Relaxed structures from a DFT study of an adlayer of CH3 on Sc/Si-terminated ScSi(010) (axes c < a < b)

They can include metastable forms and reference structures, such as a clean host or a free molecule. Learned potentials proposed many of the starting structures, and made any amorphous part.

A slab (C13H39Sc32Si32), relaxed in rev-vdW-DF2 with the first 32 atoms held:
116
Lattice="10.8048 0 0 -0.896 10.7675 0 0 0 25" pbc="T T F"
Sc 0.619 0.673 6
Sc 6.022 0.673 6
Sc 3.096 3.365 6
Sc 8.499 3.365 6
Sc 0.171 6.057 6
Sc 5.574 6.057 6
Sc 2.648 8.749 6
Sc 8.051 8.749 6
Si 3.321 0.673 6.562
Si 8.723 0.673 6.562
Si 0.395 3.365 6.562
Si 5.798 3.365 6.562
Si 2.873 6.057 6.562
Si 8.275 6.057 6.562
Si -0.053 8.749 6.562
Si 5.35 8.749 6.562
Si 4.559 2.019 8.182
Si 9.961 2.019 8.182
Si 1.634 4.711 8.182
Si 7.036 4.711 8.182
Si 4.111 7.403 8.182
Si 9.514 7.403 8.182
Si 1.186 10.095 8.182
Si 6.588 10.095 8.182
Sc 1.858 2.019 8.744
Sc 7.26 2.019 8.744
Sc 4.335 4.711 8.744
Sc 9.738 4.711 8.744
Sc 1.41 7.403 8.744
Sc 6.812 7.403 8.744
Sc 3.887 10.095 8.744
Sc 9.289 10.095 8.744
Sc 4.058 7.383 10.903
Sc 1.177 10.135 10.89
Sc 4.556 2.018 10.982
Sc 9.967 2.017 10.964
Sc 7.015 4.656 10.985
Sc 1.599 4.769 10.95
Sc 9.453 7.359 10.966
Sc 6.567 10.009 10.996
Si 1.893 2.1 11.432
Si 4.275 4.682 11.434
Si 1.365 7.457 11.44
Si 7.296 1.98 11.466
Si 6.792 7.353 11.506
Si 9.271 10.03 11.458
Si 3.854 10.063 11.472
Si 9.75 4.727 11.557
Si 0.649 0.678 12.789
Si 5.465 5.998 12.939
Si 6.042 0.603 12.974
Si 0.171 6.179 13.025
Si 2.503 8.861 13.024
Si 8.529 3.212 13.069
Si 2.982 3.461 13.069
Si 7.962 8.631 13.274
Sc 5.131 8.557 13.657
Sc 8.888 0.519 13.76
Sc 5.754 3.495 13.841
Sc 2.885 6.243 13.846
Sc -0.123 8.803 13.82
Sc 8.185 5.874 13.863
Sc 3.569 0.858 14.13
C 0.649 0.633 14.689
Sc 0.602 4.094 14.764
C 5.984 0.071 14.857
C 8.117 2.574 14.891
H 1.351 1.423 15.032
C 7.119 7.904 15.039
H 10.525 0.937 15.223
H 5.611 9.914 15.184
H 0.051 10.483 15.249
H 7.074 2.541 15.256
H 6.094 7.531 15.269
H 4.986 0.018 15.39
H 6.527 0.814 15.443
H 8.5 1.604 15.36
H 8.606 3.323 15.523
C 3.87 7.706 15.546
C 4.498 2.559 15.617
H 7.73 7.175 15.596
H 7.306 8.798 15.643
H 4.462 3.657 15.722
C 6.554 4.917 15.67
C 9.722 5.367 15.745
H 9.29 6.385 15.723
H 2.781 7.634 15.742
H 3.436 5.292 15.811
H 4.047 8.753 15.84
H 3.464 2.295 15.912
C 2.341 5.145 15.884
H 5.669 5.534 15.884
H 7.389 5.455 16.138
H -0.08 5.671 16.117
C -0.118 8.445 16.076
C 8.024 10.728 16.18
H 6.492 4.036 16.328
H 2.28 4.136 16.329
H 4.366 7.098 16.32
H 0.636 7.663 16.278
H 2.09 9.675 16.309
H 8.704 9.875 16.303
C 2.363 10.735 16.286
H 5.125 2.191 16.45
H 9.724 8.043 16.434
H 9.252 4.841 16.59
H 7.042 10.446 16.597
H 2.409 0.529 16.712
C 0.34 2.958 16.717
H 1.997 5.838 16.669
H 10.176 2.451 16.84
H 0.113 9.267 16.772
H 9.305 0.719 16.885
H 4.075 0.104 17.018
H 1.114 2.231 17.021
H 0.364 3.754 17.483

A slab (C14H42Sc32Si32), relaxed in rev-vdW-DF2 with the first 32 atoms held:
120
Lattice="10.8048 0 0 -0.896 10.7675 0 0 0 25" pbc="T T F"
Sc 0.619 0.673 6
Sc 6.022 0.673 6
Sc 3.096 3.365 6
Sc 8.499 3.365 6
Sc 0.171 6.057 6
Sc 5.574 6.057 6
Sc 2.648 8.749 6
Sc 8.051 8.749 6
Si 3.321 0.673 6.562
Si 8.723 0.673 6.562
Si 0.395 3.365 6.562
Si 5.798 3.365 6.562
Si 2.873 6.057 6.562
Si 8.275 6.057 6.562
Si -0.053 8.749 6.562
Si 5.35 8.749 6.562
Si 4.559 2.019 8.182
Si 9.961 2.019 8.182
Si 1.634 4.711 8.182
Si 7.036 4.711 8.182
Si 4.111 7.403 8.182
Si 9.514 7.403 8.182
Si 1.186 10.095 8.182
Si 6.588 10.095 8.182
Sc 1.858 2.019 8.744
Sc 7.26 2.019 8.744
Sc 4.335 4.711 8.744
Sc 9.738 4.711 8.744
Sc 1.41 7.403 8.744
Sc 6.812 7.403 8.744
Sc 3.887 10.095 8.744
Sc 9.289 10.095 8.744
Sc 9.935 2.049 10.935
Sc 4.105 7.403 10.939
Sc 9.485 7.352 10.944
Sc 6.571 10.036 10.927
Sc 1.209 10.133 10.908
Sc 4.557 1.991 11.016
Sc 7.048 4.645 10.978
Sc 1.603 4.758 10.997
Si 4.292 4.674 11.389
Si 9.243 10.061 11.432
Si 7.231 1.913 11.473
Si 1.866 2.092 11.483
Si 6.801 7.347 11.487
Si 1.344 7.449 11.545
Si 3.91 10.096 11.471
Si 9.736 4.707 11.556
Si 0.595 0.689 12.83
Si 3.113 3.458 13.036
Si 5.475 5.924 12.952
Si 8.106 8.722 13.012
Si 2.677 8.816 13.025
Si 6.04 0.616 13.104
Si 8.556 3.275 13.13
Si 0.209 6.088 13.136
Sc 8.681 0.54 13.75
Sc -0.046 8.783 13.801
Sc 5.842 3.316 13.928
Sc 7.958 5.97 13.915
Sc 5.435 8.424 13.869
H 3.133 0.319 14.039
Sc 2.944 6.172 13.981
H -0.132 3.576 14.331
C 2.315 10.076 14.461
C 0.495 0.92 14.725
C 9.656 3.781 14.732
H 1.345 1.593 14.933
H 10.418 1.453 15.11
H 9.603 4.838 15.09
H 1.45 9.84 15.113
H 3.149 10.061 15.173
H 0.625 0.034 15.367
H 3.999 2.925 15.408
C 7.005 7.511 15.479
H 9.384 3.141 15.587
C 6.981 4.586 15.601
C 4.016 7.762 15.591
H 8.095 7.468 15.709
H 6.806 8.582 15.687
H 8.474 10.159 15.715
H 4.37 8.802 15.798
C 4.797 2.344 15.9
H 7.193 3.526 15.861
H 3.927 5.289 15.926
H 2.946 7.839 15.867
H 4.323 1.348 16.037
C 8.601 0.105 16.074
H 6.027 4.842 16.096
C -0.097 8.57 16.062
Sc 0.73 4.557 16.177
H 7.744 5.103 16.215
C 2.861 5.2 16.197
H 6.484 6.944 16.262
H 0.595 7.727 16.261
H 4.503 7.175 16.38
Sc 6.585 1.139 16.524
H 9.732 8.244 16.459
H 2.815 4.157 16.587
H 0.232 9.381 16.739
H 7.095 10.213 16.734
H 9.131 0.786 16.768
H 4.913 2.795 16.909
H 1.833 2.004 17.113
H 2.719 5.868 17.073
H 9.456 6.251 17.314
C 1.029 2.715 17.36
H 0.091 2.143 17.478
H 3.602 10.095 17.491
C 10.269 5.581 17.635
C 4.638 10.379 17.74
H 8.373 2.938 17.889
H 5.174 9.461 18.032
C 7.471 2.358 18.151
H 9.817 4.762 18.226
H 0.1 6.17 18.321
H 1.263 3.131 18.36
H 6.758 3.065 18.609
H 5.473 0.244 18.651
H 7.769 1.638 18.936

A slab (C14H42Sc32Si32), relaxed in rev-vdW-DF2 with the first 32 atoms held:
120
Lattice="10.8048 0 0 -0.896 10.7675 0 0 0 25" pbc="T T F"
Sc 0.619 0.673 6
Sc 6.022 0.673 6
Sc 3.096 3.365 6
Sc 8.499 3.365 6
Sc 0.171 6.057 6
Sc 5.574 6.057 6
Sc 2.648 8.749 6
Sc 8.051 8.749 6
Si 3.321 0.673 6.562
Si 8.723 0.673 6.562
Si 0.395 3.365 6.562
Si 5.798 3.365 6.562
Si 2.873 6.057 6.562
Si 8.275 6.057 6.562
Si -0.053 8.749 6.562
Si 5.35 8.749 6.562
Si 4.559 2.019 8.182
Si 9.961 2.019 8.182
Si 1.634 4.711 8.182
Si 7.036 4.711 8.182
Si 4.111 7.403 8.182
Si 9.514 7.403 8.182
Si 1.186 10.095 8.182
Si 6.588 10.095 8.182
Sc 1.858 2.019 8.744
Sc 7.26 2.019 8.744
Sc 4.335 4.711 8.744
Sc 9.738 4.711 8.744
Sc 1.41 7.403 8.744
Sc 6.812 7.403 8.744
Sc 3.887 10.095 8.744
Sc 9.289 10.095 8.744
Sc 4.115 7.389 10.908
Sc 9.481 7.364 10.922
Sc 1.175 10.117 10.892
Sc 4.517 1.996 11.029
Sc 9.921 2.02 10.951
Sc 1.617 4.715 10.991
Sc 7.028 4.672 10.975
Sc 6.54 10.056 10.974
Si 1.339 7.413 11.422
Si 9.227 10.03 11.386
Si 1.838 2.04 11.474
Si 7.226 1.985 11.492
Si 4.304 4.677 11.461
Si 6.806 7.37 11.48
Si 3.892 10.096 11.503
Si 9.754 4.727 11.569
Si 0.554 0.693 12.926
Si 5.51 6.01 12.945
Si 2.623 8.688 12.92
Si 8.502 3.279 12.99
Si 8.086 8.728 12.991
Si 3.081 3.425 13.096
Si 0.19 6.137 13.052
Si 5.954 0.659 13.249
H 2.973 0.123 13.666
Sc 8.76 0.544 13.723
Sc -0.101 8.747 13.743
Sc 2.923 6.16 13.844
Sc 5.365 8.497 13.829
Sc 5.885 3.597 13.96
Sc 8.108 6.106 13.974
C 2.145 9.964 14.269
H 1.703 2.17 14.556
C 0.875 1.416 14.706
C 8.328 2.724 14.848
H 1.261 9.814 14.931
Sc 0.551 4.181 15.007
H 2.956 9.934 15.011
Sc 3.85 1.441 15.088
H 0.013 1.936 15.161
C 5.958 0.089 15.263
H 8.764 1.757 15.289
H 7.325 2.697 15.315
H 8.859 3.492 15.431
C 6.94 7.933 15.438
H 6.934 9.039 15.444
H 1.156 0.705 15.495
H 6.801 0.691 15.617
H 9.404 6.671 15.633
C 3.824 7.645 15.562
H 5.341 9.839 15.579
H 3.528 5.109 15.729
C 6.802 5.088 15.699
H 2.724 7.54 15.695
C 9.784 5.646 15.816
H 7.975 7.795 15.789
C 2.445 5.02 15.937
H 5.808 5.5 15.92
C 9.199 0.108 16.031
H 3.98 8.642 16.006
H 8.832 9.919 15.995
H 5.165 0.25 16.054
H 7.463 5.878 16.073
C -0.017 8.685 16.051
H -0.005 5.954 16.155
H 6.287 7.56 16.241
C 5.017 2.925 16.257
H 2.379 3.989 16.346
H 4.295 6.961 16.284
H 7.02 4.288 16.416
H 0.817 8.021 16.354
H 4.964 3.989 16.48
H 9.888 8.275 16.534
H 9.844 0.781 16.621
H 0.155 9.636 16.584
H 9.275 5.268 16.714
H 7.412 10.718 16.664
H 4.127 2.545 16.82
H 5.856 2.518 16.847
H 2.23 5.681 16.793
C 3.263 0.514 17.114
C 0.149 3.32 17.078
H 2.093 10.216 17.129
H 9.928 2.963 17.278
H 0.828 2.504 17.384
H 2.373 1.071 17.468
H 0.329 4.156 17.776
H 4.024 0.651 17.901

A slab (C14H42Sc32Si32), relaxed in rev-vdW-DF2 with the first 32 atoms held:
120
Lattice="10.8048 0 0 -0.896 10.7675 0 0 0 25" pbc="T T F"
Sc 0.619 0.673 6
Sc 6.022 0.673 6
Sc 3.096 3.365 6
Sc 8.499 3.365 6
Sc 0.171 6.057 6
Sc 5.574 6.057 6
Sc 2.648 8.749 6
Sc 8.051 8.749 6
Si 3.321 0.673 6.562
Si 8.723 0.673 6.562
Si 0.395 3.365 6.562
Si 5.798 3.365 6.562
Si 2.873 6.057 6.562
Si 8.275 6.057 6.562
Si -0.053 8.749 6.562
Si 5.35 8.749 6.562
Si 4.559 2.019 8.182
Si 9.961 2.019 8.182
Si 1.634 4.711 8.182
Si 7.036 4.711 8.182
Si 4.111 7.403 8.182
Si 9.514 7.403 8.182
Si 1.186 10.095 8.182
Si 6.588 10.095 8.182
Sc 1.858 2.019 8.744
Sc 7.26 2.019 8.744
Sc 4.335 4.711 8.744
Sc 9.738 4.711 8.744
Sc 1.41 7.403 8.744
Sc 6.812 7.403 8.744
Sc 3.887 10.095 8.744
Sc 9.289 10.095 8.744
Sc 10.004 1.997 10.919
Sc 7.029 4.73 10.945
Sc 1.206 10.111 10.937
Sc 6.585 10.083 10.909
Sc 4.577 2.032 10.972
Sc 1.623 4.739 10.976
Sc 9.454 7.35 10.968
Sc 4.023 7.392 10.962
Si 7.353 2.02 11.434
Si 3.891 10.072 11.439
Si 1.904 2.06 11.508
Si 4.303 4.692 11.473
Si 9.766 4.685 11.459
Si 6.761 7.398 11.455
Si 9.298 10.007 11.485
Si 1.32 7.422 11.57
Si 0.638 0.639 12.885
Si 6.056 0.681 12.87
Si 8.57 3.341 13.024
Si 5.509 6.058 12.998
Si 3.026 3.487 13.106
Si 0.05 5.996 13.102
Si 7.982 8.735 13.052
Si 2.426 8.878 13.171
Sc 5.169 8.653 13.636
Sc 8.711 0.622 13.675
Sc 5.873 3.466 13.77
Sc 8.043 6.056 13.913
Sc 2.95 6.277 13.948
H 0 3.291 14.021
Sc 3.7 0.949 14.232
H 0.238 8.496 14.189
C 9.828 3.051 14.496
C 1.186 0.667 14.718
C 1.224 8.323 14.678
C 6.278 0.243 14.763
H 1.57 1.687 14.95
H 9.937 2.053 14.954
H 6.012 10.121 15.023
H 1.032 10.669 14.999
H 1.182 7.296 15.103
H 6.769 1.069 15.298
H 9.538 3.703 15.343
H 5.331 0.123 15.38
H 0.408 0.552 15.482
H 1.409 8.976 15.535
C 4.665 2.67 15.623
H 4.697 3.78 15.604
C 7.182 4.408 15.575
H 6.772 6.785 15.625
C 4.224 7.834 15.588
Sc 9.165 8.905 15.596
H 7.309 3.316 15.751
Sc 0.788 4.514 15.757
H 4.525 8.876 15.821
H 8.15 4.818 15.925
H 3.637 2.5 15.995
H 8.586 1.157 16.124
H 3.864 5.529 16.09
C 7.615 7.354 16.062
H 3.246 7.793 16.083
C 9.003 0.134 16.166
C 2.782 5.378 16.207
H 4.9 7.204 16.184
H 6.457 4.761 16.326
H 5.329 2.357 16.447
H 7.09 8.293 16.358
C 3.718 0.075 16.461
H 2.735 4.354 16.649
H 2.64 9.775 16.648
H 7.336 10.345 16.737
H 9.847 0.252 16.871
H 2.869 0.612 16.917
H 2.464 6.07 17.01
H 9.932 6.564 17.013
H 7.866 6.847 17.009
H 4.583 0.344 17.094
H 1.666 2.004 17.169
C 0.906 2.797 17.18
C 10.326 5.562 17.207
H -0.082 2.308 17.259
C -0.406 9.039 17.438
H 9.504 4.931 17.588
H 0.386 8.287 17.577
H 0.051 10.027 17.622
H 0.242 5.665 18.043
H 1.049 3.343 18.131
H 9.665 8.877 18.256

A slab (C14H42Sc32Si32), relaxed in rev-vdW-DF2 with the first 32 atoms held:
120
Lattice="10.8048 0 0 -0.896 10.7675 0 0 0 25" pbc="T T F"
Sc 0.619 0.673 6
Sc 6.022 0.673 6
Sc 3.096 3.365 6
Sc 8.499 3.365 6
Sc 0.171 6.057 6
Sc 5.574 6.057 6
Sc 2.648 8.749 6
Sc 8.051 8.749 6
Si 3.321 0.673 6.562
Si 8.723 0.673 6.562
Si 0.395 3.365 6.562
Si 5.798 3.365 6.562
Si 2.873 6.057 6.562
Si 8.275 6.057 6.562
Si -0.053 8.749 6.562
Si 5.35 8.749 6.562
Si 4.559 2.019 8.182
Si 9.961 2.019 8.182
Si 1.634 4.711 8.182
Si 7.036 4.711 8.182
Si 4.111 7.403 8.182
Si 9.514 7.403 8.182
Si 1.186 10.095 8.182
Si 6.588 10.095 8.182
Sc 1.858 2.019 8.744
Sc 7.26 2.019 8.744
Sc 4.335 4.711 8.744
Sc 9.738 4.711 8.744
Sc 1.41 7.403 8.744
Sc 6.812 7.403 8.744
Sc 3.887 10.095 8.744
Sc 9.289 10.095 8.744
Sc 9.923 1.998 10.934
Sc 4.099 7.382 10.896
Sc 1.146 10.108 10.88
Sc 4.52 2.006 11.013
Sc 1.633 4.713 10.979
Sc 7.031 4.666 10.968
Sc 9.462 7.362 10.967
Sc 6.534 10.043 11.03
Si 1.332 7.404 11.4
Si 9.223 10.039 11.418
Si 1.847 2.045 11.466
Si 7.221 1.981 11.476
Si 4.309 4.675 11.476
Si 9.774 4.715 11.547
Si 6.798 7.37 11.488
Si 3.862 10.101 11.495
Si 0.569 0.687 12.887
Si 2.565 8.717 12.912
Si 8.523 3.248 12.977
Si 5.522 6.025 12.953
Si 0.222 6.116 13.037
Si 3.079 3.408 13.113
Si 5.953 0.671 13.228
Si 7.999 8.691 13.157
H 2.973 0.152 13.691
Sc 8.787 0.58 13.71
Sc 5.227 8.569 13.68
Sc -0.107 8.74 13.725
Sc 8.245 5.954 13.825
Sc 2.934 6.167 13.823
Sc 5.9 3.594 13.922
C 2.127 9.989 14.29
H 1.648 2.083 14.577
C 0.78 1.372 14.69
C 8.276 2.727 14.847
H 1.232 9.854 14.937
Sc 0.603 4.167 14.983
C 7.195 8.179 15.034
H 2.931 9.943 15.04
Sc 3.922 1.443 15.098
H -0.08 1.937 15.09
C 6.009 0.043 15.227
H 8.679 1.752 15.302
H 7.271 2.732 15.314
H 8.834 3.48 15.424
H 6.262 7.668 15.366
H 1.003 0.659 15.493
H 9.432 6.63 15.548
H 7.243 9.178 15.481
H 5.4 9.781 15.497
H 6.864 0.633 15.575
C 6.838 5.196 15.64
C 3.868 7.696 15.554
H 7.994 7.684 15.6
H 3.571 5.135 15.72
H 2.778 7.507 15.679
H 5.808 5.544 15.807
C 9.797 5.608 15.772
C 2.487 5.039 15.924
H 5.237 0.186 16.039
H 7.427 6.043 16.008
C -0.042 8.653 16.036
H 3.942 8.685 16.034
C 9.2 0.163 16.093
H -0.004 5.915 16.146
H 8.962 10.056 16.101
C 5.079 2.946 16.249
H 2.425 4.008 16.332
H 4.374 7.021 16.264
H 0.786 7.959 16.286
H 7.078 4.433 16.391
H 5.087 4.012 16.466
H 9.87 8.243 16.535
H 0.178 9.577 16.599
H 9.733 0.93 16.679
H 9.253 5.248 16.657
H 7.425 10.678 16.714
H 5.893 2.497 16.848
H 4.162 2.623 16.804
H 2.264 5.7 16.778
C 3.29 0.545 17.108
C 0.194 3.324 17.055
H 2.11 10.25 17.144
H 9.961 3.008 17.256
H 2.397 1.118 17.427
H 0.843 2.485 17.362
H 0.403 4.156 17.752
H 4.036 0.698 17.907

A slab (C16H48Sc32Si32), relaxed in rev-vdW-DF2 with the first 32 atoms held:
128
Lattice="10.8048 0 0 -0.896 10.7675 0 0 0 25" pbc="T T F"
Sc 0.619 0.673 6
Sc 6.022 0.673 6
Sc 3.096 3.365 6
Sc 8.499 3.365 6
Sc 0.171 6.057 6
Sc 5.574 6.057 6
Sc 2.648 8.749 6
Sc 8.051 8.749 6
Si 3.321 0.673 6.562
Si 8.723 0.673 6.562
Si 0.395 3.365 6.562
Si 5.798 3.365 6.562
Si 2.873 6.057 6.562
Si 8.275 6.057 6.562
Si -0.053 8.749 6.562
Si 5.35 8.749 6.562
Si 4.559 2.019 8.182
Si 9.961 2.019 8.182
Si 1.634 4.711 8.182
Si 7.036 4.711 8.182
Si 4.111 7.403 8.182
Si 9.514 7.403 8.182
Si 1.186 10.095 8.182
Si 6.588 10.095 8.182
Sc 1.858 2.019 8.744
Sc 7.26 2.019 8.744
Sc 4.335 4.711 8.744
Sc 9.738 4.711 8.744
Sc 1.41 7.403 8.744
Sc 6.812 7.403 8.744
Sc 3.887 10.095 8.744
Sc 9.289 10.095 8.744
Sc 4.547 2.005 10.95
Sc 9.948 2.004 10.951
Sc 1.622 4.697 10.95
Sc 7.024 4.698 10.952
Sc 4.099 7.389 10.953
Sc 9.501 7.388 10.953
Sc 1.173 10.08 10.952
Sc 6.575 10.08 10.952
Si 1.825 1.983 11.434
Si 7.228 1.983 11.434
Si 4.303 4.676 11.433
Si 9.705 4.674 11.435
Si 1.377 7.367 11.435
Si 6.779 7.365 11.436
Si 3.853 10.058 11.436
Si 9.255 10.057 11.436
Si 0.593 0.643 12.91
Si 5.995 0.644 12.911
Si 3.07 3.336 12.909
Si 8.472 3.334 12.916
Si 0.145 6.026 12.913
Si 5.547 6.026 12.921
Si 2.622 8.719 12.919
Si 8.024 8.718 12.919
Sc 3.252 0.603 13.759
Sc 8.654 0.602 13.759
Sc 0.33 3.291 13.756
Sc 5.729 3.291 13.752
Sc 2.806 5.981 13.753
Sc 8.21 5.982 13.758
Sc -0.118 8.674 13.758
Sc 5.283 8.677 13.759
C 0.865 0.941 14.781
C 6.266 0.945 14.781
C 3.347 3.635 14.778
C 8.76 3.644 14.783
C 0.428 6.331 14.782
C 5.843 6.348 14.784
C 2.913 9.035 14.785
C 8.314 9.031 14.786
H 0.226 0.248 15.342
H 5.626 0.253 15.344
H 1.869 0.769 15.27
H 7.271 0.771 15.269
H 0.611 1.929 15.269
H 6.015 1.934 15.267
H 2.709 2.941 15.341
H 8.123 2.952 15.347
H 4.353 3.464 15.266
H 9.766 3.473 15.27
H 3.093 4.623 15.266
H 8.507 4.632 15.271
H -0.207 5.636 15.346
H 1.435 6.163 15.268
H 6.85 6.18 15.273
H 0.173 7.318 15.27
H 5.591 7.337 15.273
H 3.919 8.865 15.274
H 9.321 8.861 15.272
H 2.659 10.023 15.273
H 8.061 10.02 15.273
H 5.208 5.657 15.352
H 2.277 8.343 15.351
H 7.678 8.34 15.354
C 3.588 0.977 16.274
C 8.991 0.978 16.271
C 0.676 3.66 16.269
C 6.075 3.67 16.258
C 3.157 6.357 16.26
C 8.56 6.357 16.275
C 0.232 9.045 16.272
C 5.631 9.053 16.277
H 4.334 1.775 16.37
H 9.739 1.775 16.366
H 1.411 4.468 16.364
H 6.818 4.471 16.353
H 3.89 7.167 16.355
H 9.292 7.167 16.368
H 0.966 9.855 16.365
H 6.372 9.856 16.369
H 2.71 1.322 16.849
H 8.114 1.325 16.845
H 1.09 2.814 16.846
H 6.478 2.823 16.842
H 5.199 4.01 16.839
H 3.574 5.512 16.837
H 2.28 6.683 16.848
H 0.649 8.2 16.847
H 3.984 0.13 16.862
H 9.386 0.131 16.86
H -0.201 3.988 16.855
H 8.979 5.512 16.85
H 7.683 6.681 16.862
H 6.037 8.207 16.86
H -0.645 9.371 16.859
H 4.755 9.392 16.858

A slab (C16H48Sc32Si32), relaxed in rev-vdW-DF2 with the first 32 atoms held:
128
Lattice="10.8048 0 0 -0.896 10.7675 0 0 0 25" pbc="T T F"
Sc 0.619 0.673 6
Sc 6.022 0.673 6
Sc 3.096 3.365 6
Sc 8.499 3.365 6
Sc 0.171 6.057 6
Sc 5.574 6.057 6
Sc 2.648 8.749 6
Sc 8.051 8.749 6
Si 3.321 0.673 6.562
Si 8.723 0.673 6.562
Si 0.395 3.365 6.562
Si 5.798 3.365 6.562
Si 2.873 6.057 6.562
Si 8.275 6.057 6.562
Si -0.053 8.749 6.562
Si 5.35 8.749 6.562
Si 4.559 2.019 8.182
Si 9.961 2.019 8.182
Si 1.634 4.711 8.182
Si 7.036 4.711 8.182
Si 4.111 7.403 8.182
Si 9.514 7.403 8.182
Si 1.186 10.095 8.182
Si 6.588 10.095 8.182
Sc 1.858 2.019 8.744
Sc 7.26 2.019 8.744
Sc 4.335 4.711 8.744
Sc 9.738 4.711 8.744
Sc 1.41 7.403 8.744
Sc 6.812 7.403 8.744
Sc 3.887 10.095 8.744
Sc 9.289 10.095 8.744
Sc 9.978 2.038 10.929
Sc 9.513 7.417 10.926
Sc 1.183 10.129 10.881
Sc 4.563 2.01 10.951
Sc 7.021 4.713 10.951
Sc 1.673 4.759 10.978
Sc 4.099 7.387 10.989
Sc 6.552 10.065 10.957
Si 9.756 4.739 11.4
Si 1.438 7.485 11.447
Si 3.835 10.058 11.431
Si 9.291 10.1 11.387
Si 7.26 2.003 11.468
Si 1.912 2.054 11.486
Si 4.364 4.677 11.484
Si 6.81 7.376 11.497
Si 0.61 0.673 12.829
Si 8.521 3.392 12.836
Si 8.056 8.788 12.848
Si 6.005 0.606 12.879
Si 0.182 6.09 12.851
Si 3.093 3.414 13.043
Si 5.537 6.048 12.993
Si 2.567 8.835 13.027
Sc 0.31 3.447 13.746
Sc -0.084 8.821 13.744
Sc 8.801 0.623 13.765
Sc 3.36 0.678 13.797
Sc 8.367 6.022 13.772
Sc 5.872 3.328 13.852
Sc 2.904 6.311 14.075
Sc 5.128 8.731 14.104
C 0.553 0.405 14.715
C 8.485 3.663 14.717
C 0.04 5.845 14.743
C 8.344 8.918 14.711
C 5.771 0.496 14.773
C 3.597 2.995 14.846
C 5.347 5.681 14.88
H 10.398 0.646 15.244
H 1.23 1.143 15.172
H 7.668 3.079 15.21
H 9.381 3.259 15.249
H 0.707 6.572 15.242
H 7.669 8.177 15.172
H 9.329 8.676 15.231
H 8.009 9.848 15.247
H -0.007 10.224 15.233
H 4.756 0.524 15.285
H 6.281 1.357 15.253
H 3.262 2.014 15.327
H 8.33 4.669 15.254
H 5.869 4.799 15.346
H 0.338 4.885 15.251
H 9.877 6.099 15.265
H 5.389 10.423 15.335
H 4.628 3.057 15.363
H 4.336 5.595 15.378
H 5.825 6.513 15.421
H 3.051 3.723 15.462
H 2.352 7.926 15.49
C 3.452 8.038 15.559
H 3.51 9.142 15.602
C 0.417 3.057 16.124
C 8.587 0.835 16.183
C 3.133 0.379 16.3
C 8.175 6.124 16.324
C 0.046 8.528 16.284
H -0.182 2.193 16.44
H 1.45 2.814 16.414
C 2.587 5.569 16.389
C 5.896 8.77 16.427
H 1.895 10.111 16.378
H 7.62 0.463 16.543
H 8.643 1.879 16.518
H 3.763 7.666 16.54
C 5.984 3.159 16.581
H 2.066 4.629 16.598
H -0.487 7.628 16.626
H 1.079 8.422 16.638
H 7.211 5.742 16.69
H 8.251 7.161 16.679
H 9.322 0.302 16.817
H 2.36 1.005 16.776
H 0.109 3.865 16.812
H 1.95 6.353 16.831
H 5.851 7.736 16.81
H 6.87 9.159 16.75
H 8.938 5.564 16.898
H -0.381 9.352 16.886
H 4.018 0.476 16.953
H 5.796 2.146 16.969
H 6.963 3.48 16.965
H 5.23 3.818 17.045
H 3.491 5.557 17.026
H 5.145 9.313 17.029
